Relaxed surfaces of CsAs3Si21 (P-31m)

Miller indices refer to the conventional cell with roughly a = 6.7 Å, c = 29.6 Å. A slab's termination, or an adsorbate's site, needn't be the most stable one. Unless it was free, the lattice is the bulk crystal's, which may come from another functional.

A (20-21) slab (24 As, 8 Cs and 168 Si atoms), relaxed in r2SCAN with the first 72 atoms held:
200
Lattice="6.6416 0 0 3.3208 58.5054 0 0 0 27.7771" pbc="T T F"
Si 4.428 18.033 11.929
Si 2.214 18.813 12.005
Si 7.749 37.808 11.956
Si 5.535 38.588 12.033
Cs 6.642 57.563 11.981
Si 2.215 21.161 12.236
As 5.536 2.027 12.277
Si 6.642 21.926 12.313
Si 5.535 40.933 12.264
Si 3.321 41.717 12.342
Si 3.321 3.022 12.372
Si 6.642 24.251 12.543
Si 3.321 5.348 12.602
As 4.426 25.247 12.638
Si 3.321 44.062 12.573
Si 1.106 6.113 12.679
Si 7.748 44.846 12.651
Si 1.107 8.461 12.91
Cs 6.642 28.216 12.935
Si 7.748 47.191 12.883
Si 5.535 9.241 12.986
Si 5.534 47.971 12.96
Si 5.535 11.586 13.218
As 2.216 31.186 13.225
Si 5.533 50.319 13.192
Si 3.321 12.37 13.296
Si 6.642 32.181 13.326
Si 3.321 51.094 13.268
Si 3.321 14.715 13.527
Si 3.321 53.424 13.498
Si 1.107 15.499 13.605
Si 6.642 34.506 13.556
Si 4.427 35.272 13.63
As 7.752 54.405 13.595
Si 1.107 17.844 13.836
Si 5.535 18.624 13.914
Si 4.428 37.619 13.863
Si 2.214 38.399 13.941
Si 5.536 20.972 14.147
As 2.211 1.838 14.182
Si 3.321 21.737 14.221
Si 8.855 40.744 14.172
Si 6.642 41.528 14.25
Si 6.642 2.819 14.279
Si 6.642 5.15 14.509
Si 3.321 24.063 14.451
Si 6.642 43.874 14.481
Si 4.429 5.924 14.586
As 7.747 25.058 14.552
Si 4.428 44.658 14.559
Si 4.428 8.272 14.818
Cs 3.321 28.028 14.843
Si 4.428 47.002 14.791
Si 2.214 9.053 14.895
Si 8.856 47.783 14.867
Si 2.214 11.397 15.126
As 5.536 30.997 15.139
Si 8.856 50.131 15.098
Si 6.642 12.181 15.204
Si 3.321 31.992 15.234
Si 6.642 50.896 15.175
Si 6.642 14.527 15.435
Si 6.642 53.221 15.405
Si 4.428 15.311 15.513
Si 3.321 34.318 15.464
Si 7.748 35.083 15.541
As 4.426 54.217 15.5
Si 4.428 17.656 15.744
Si 2.214 18.436 15.822
Si 7.748 37.431 15.772
Si 5.535 38.211 15.848
Cs 6.642 57.186 15.797
Si 6.695 21.874 8.115
Si 3.316 41.866 8.287
Si 3.408 5.935 8.458
As 5.486 2.554 8.561
Si 3.15 18.982 8.593
Cs 6.489 28.516 8.605
Si 6.348 38.848 8.619
Si 7.696 45.051 8.595
Si 1.247 9.017 8.785
As 4.525 25.209 8.759
Si 2.15 21.012 8.885
Si 5.473 48.182 8.893
Cs 3.29 57.555 8.867
Si 5.385 40.914 8.982
Si 3.251 51.264 9.098
Si 3.624 3.762 9.18
Si 3.111 12.668 9.198
Si 6.399 23.899 9.195
Si 3.078 44.009 9.207
Si 1.408 6.765 9.343
Si 6.767 35.058 9.407
Si 7.492 47.183 9.522
Si 1.009 15.897 9.591
As 2.107 31.547 9.565
Si 5.832 9.664 9.656
Si 5.264 50.302 9.81
As 7.781 54.579 9.798
Si 5.175 11.847 9.893
Si 1.162 18.264 9.929
Si 4.406 38.093 9.923
Si 5.373 19.078 9.993
Si 8.603 38.851 10.021
Si 2.964 14.816 10.135
Si 6.945 32.867 10.126
Si 4.7 35.787 10.186
Si 9.658 53.273 10.204
Si 5.604 21.443 10.267
Si 8.898 41.172 10.32
As 2.186 2.263 10.365
Si 6.609 3.228 10.476
Si 3.389 22.152 10.46
Si 6.718 42.002 10.497
Si 3.368 24.447 10.623
As 7.736 25.304 10.645
Si 6.675 44.337 10.624
Si 6.616 5.543 10.702
Si 4.36 6.2 10.66
Si 4.455 45.061 10.743
Si 4.462 47.415 10.911
Si 4.349 8.557 11.017
Si 2.129 9.398 10.996
Si 8.895 48.193 11.051
Si 8.918 50.575 11.2
Si 2.283 11.766 11.25
As 5.487 31.405 11.318
Si 6.72 12.624 11.425
Si 3.265 32.36 11.408
Si 6.68 51.271 11.366
Si 6.709 14.967 11.549
Si 7.666 35.442 11.628
Si 6.664 53.587 11.589
Si 4.47 15.693 11.673
Si 3.268 34.689 11.65
As 4.428 54.547 11.657
As 5.535 1.697 16.12
Si 2.297 20.801 16.149
Si 6.695 21.555 16.127
Si 5.492 40.551 16.104
Si 3.299 2.657 16.188
Si 3.253 41.276 16.228
Si 3.282 4.973 16.411
Si 6.697 23.884 16.369
Si 3.242 43.619 16.353
As 4.476 24.838 16.459
Si 7.68 44.478 16.527
Si 1.044 5.669 16.577
Si 1.067 8.051 16.726
Si 7.833 46.845 16.781
Si 5.614 47.687 16.76
Si 5.501 8.828 16.866
Si 5.507 11.182 17.034
As 2.226 30.94 17.132
Si 5.602 50.043 17.117
Si 3.346 50.701 17.075
Si 3.288 11.907 17.153
Si 6.594 31.797 17.154
Si 3.245 14.241 17.281
Si 6.574 34.091 17.317
Si 3.354 53.016 17.301
As 7.777 53.981 17.412
Si 1.064 15.071 17.457
Si 4.359 34.801 17.51
Si 0.304 2.971 17.573
Si 5.262 20.457 17.591
Si 6.998 41.428 17.642
Si 3.018 23.377 17.651
Si 1.359 17.392 17.756
Si 4.59 37.166 17.785
Si 2.158 37.98 17.848
Si 5.556 18.15 17.854
Si 4.788 44.396 17.884
As 2.181 1.664 17.979
Si 4.699 5.941 17.967
Si 4.131 46.58 18.121
As 7.855 24.696 18.212
Si 2.311 40.346 18.186
Si 2.47 9.061 18.255
Si 3.195 21.186 18.37
Si 8.554 49.479 18.434
Si 6.885 12.234 18.57
Si 3.563 32.344 18.582
Si 6.851 43.575 18.579
Si 6.338 52.482 18.597
Si 6.711 4.979 18.679
Si 4.577 15.33 18.796
Si 4.489 8.062 18.884
Si 7.812 35.231 18.892
Cs 3.352 57.194 18.91
As 5.438 31.034 19.018
Si 8.715 47.226 18.992
Si 2.266 11.192 19.182
Si 3.615 17.395 19.158
Cs 3.473 27.728 19.173
Si 6.812 37.261 19.184
As 4.477 53.689 19.216
Si 6.554 50.308 19.319
Si 6.646 14.378 19.49
Si 3.267 34.37 19.662

A (10-10) slab (12 As, 4 Cs and 84 Si atoms), relaxed in r2SCAN with the first 34 atoms held:
100
Lattice="6.6416 0 0 0 29.111 0 0 0 25.9666" pbc="T T F"
Cs 0 0 12.025
As 2.216 2.984 12.022
Si 0 3.984 12.025
Si 0 6.321 12.025
Si 4.427 7.09 12.023
Si 4.428 9.449 12.024
Si 2.214 10.233 12.025
Si 2.214 12.589 12.025
Si 0 13.377 12.025
Si 0 15.734 12.025
Si 4.428 16.522 12.025
Si 4.428 18.878 12.025
Si 2.214 19.662 12.024
Si 2.215 22.021 12.023
Si 0 22.79 12.025
Si 0 25.127 12.025
As 4.426 26.127 12.022
Cs 3.321 0 13.942
As 5.536 2.984 13.945
Si 3.321 3.984 13.942
Si 3.321 6.321 13.942
Si 1.106 7.09 13.943
Si 1.107 9.449 13.942
Si 5.535 10.233 13.942
Si 5.535 12.589 13.942
Si 3.321 13.377 13.942
Si 3.321 15.734 13.942
Si 1.107 16.522 13.942
Si 1.107 18.878 13.942
Si 5.535 19.662 13.942
Si 5.536 22.021 13.943
Si 3.321 22.79 13.942
Si 3.321 25.127 13.942
As 1.105 26.127 13.945
Cs 0 0 7.675
Si 0.101 6.494 7.874
Si 4.533 9.566 7.917
Si 2.374 12.687 7.92
Si 4.267 16.424 7.92
Si 2.108 19.545 7.917
Si 6.541 22.617 7.874
As 2.126 3.047 8.316
As 4.515 26.064 8.316
Si 4.734 7.383 8.664
Si 2.537 10.481 8.674
Si 0.319 13.455 8.681
Si 6.322 15.656 8.681
Si 4.105 18.63 8.674
Si 1.908 21.728 8.664
Si 0.311 4.393 8.791
Si 6.331 24.718 8.791
Si 1.055 7.036 10.022
Si 5.475 10.152 10.032
Si 3.251 13.368 10.042
Si 3.391 15.743 10.042
Si 1.166 18.959 10.032
Si 5.587 22.075 10.022
As 5.503 3.016 10.097
Si 3.281 3.973 10.102
Si 3.286 6.304 10.116
Si 1.071 9.416 10.106
Si 5.457 12.506 10.14
Si 1.184 16.605 10.14
Si 5.571 19.695 10.106
Si 3.356 22.806 10.116
Si 3.36 25.138 10.102
As 1.139 26.095 10.097
Si 2.136 12.506 15.827
Si 4.505 16.605 15.827
As 2.182 3.016 15.87
Si 6.602 3.973 15.864
Si 6.606 6.304 15.851
Si 4.375 7.036 15.944
Si 4.392 9.416 15.861
Si 2.155 10.152 15.935
Si 6.571 13.368 15.924
Si 0.07 15.743 15.924
Si 4.487 18.959 15.935
Si 2.25 19.695 15.861
Si 2.266 22.075 15.944
Si 0.035 22.806 15.851
Si 0.04 25.138 15.864
As 4.46 26.095 15.87
Si 3.632 4.393 17.176
Si 3.01 24.718 17.176
Si 1.413 7.383 17.302
Si 5.857 10.481 17.293
Si 3.64 13.455 17.286
Si 3.002 15.656 17.286
Si 0.784 18.63 17.293
Si 5.229 21.728 17.302
As 5.447 3.047 17.65
As 1.194 26.064 17.65
Si 1.213 9.566 18.05
Si 5.695 12.687 18.047
Si 0.947 16.424 18.047
Si 5.429 19.545 18.05
Si 3.422 6.494 18.092
Si 3.22 22.617 18.092
Cs 3.321 0 18.292

A (10-11) slab (12 As, 4 Cs and 84 Si atoms), relaxed in r2SCAN with the first 38 atoms held:
100
Lattice="6.6416 0 0 3.3208 29.6738 0 0 0 27.5672" pbc="T T F"
Si 7.748 17.405 11.8
Si 4.428 7.783 11.853
Cs 6.642 27.816 11.903
Si 2.214 8.552 12.005
Si 5.534 18.174 11.952
Si 5.533 20.489 12.409
As 5.536 1.068 12.484
Si 2.214 10.864 12.462
Si 6.642 11.637 12.615
Si 3.321 21.252 12.56
Si 3.321 2.05 12.675
Si 3.321 23.55 13.014
Si 3.321 4.343 13.128
Si 6.642 13.949 13.072
Si 4.428 14.722 13.224
As 7.752 24.517 13.205
Si 1.106 5.097 13.278
Si 1.107 7.412 13.735
Si 4.428 17.033 13.681
Si 2.214 17.803 13.833
Si 5.535 8.181 13.886
Si 5.535 10.492 14.343
Si 8.856 20.117 14.289
As 2.211 0.697 14.362
Si 6.642 20.872 14.439
Si 3.321 11.265 14.496
Si 6.642 1.664 14.553
Si 6.642 23.164 14.892
Si 6.642 3.962 15.007
Si 3.321 13.577 14.952
Si 7.749 14.35 15.105
As 4.426 24.146 15.083
Si 4.429 4.725 15.158
Si 4.428 7.04 15.615
Si 7.749 16.662 15.562
Si 5.535 17.431 15.714
Cs 6.642 27.072 15.664
Si 2.214 7.809 15.767
Si 3.368 21.61 8.368
Si 3.02 9.139 8.616
Si 6.619 12.157 8.594
Si 6.464 18.684 8.595
Cs 3.294 27.984 8.769
As 5.457 1.845 8.866
Si 3.447 5.285 9.052
Si 5.465 20.682 9.05
Si 2.056 11.158 9.196
Si 4.404 15.42 9.308
As 7.83 24.875 9.353
Si 3.619 3.037 9.563
Si 3.083 23.529 9.639
Si 6.377 14.238 9.668
Si 4.511 17.771 9.821
Si 1.382 5.947 9.897
Si 1.084 8.266 9.852
Si 5.282 8.996 10.024
Si 8.708 18.607 9.97
Si 8.94 20.942 10.47
As 2.159 1.473 10.612
Si 5.575 11.27 10.554
Si 6.72 21.627 10.731
Si 6.588 2.435 10.808
Si 3.403 12.091 10.804
Si 3.367 14.394 11.144
Si 6.685 23.891 11.131
As 4.416 24.77 11.22
Si 6.591 4.724 11.256
Si 4.343 5.46 11.299
Si 7.78 15.1 11.316
As 5.547 0.445 16.347
Si 2.182 10.114 16.251
Si 5.62 19.754 16.268
Si 3.372 20.49 16.311
Si 3.277 1.324 16.436
Si 6.595 10.82 16.423
Si 3.242 3.588 16.836
Si 6.56 13.123 16.763
Si 3.374 22.78 16.759
Si 4.387 13.944 17.014
As 7.804 23.741 16.955
Si 1.022 4.272 17.097
Si 4.681 16.218 17.543
Si 1.254 6.607 17.597
Si 5.451 7.444 17.747
Si 2.236 16.948 17.715
Si 8.581 19.267 17.67
Si 0.238 1.685 17.928
Si 3.585 10.976 17.899
Si 6.343 22.177 18.005
As 2.132 0.34 18.215
Si 5.559 9.795 18.259
Si 7.906 14.057 18.371
Si 4.497 4.532 18.517
Si 6.516 19.929 18.515
As 4.505 23.37 18.701
Cs 3.347 26.904 18.798
Si 3.498 6.53 18.972
Si 3.343 13.057 18.973
Si 6.942 16.075 18.951
Si 6.594 3.604 19.199
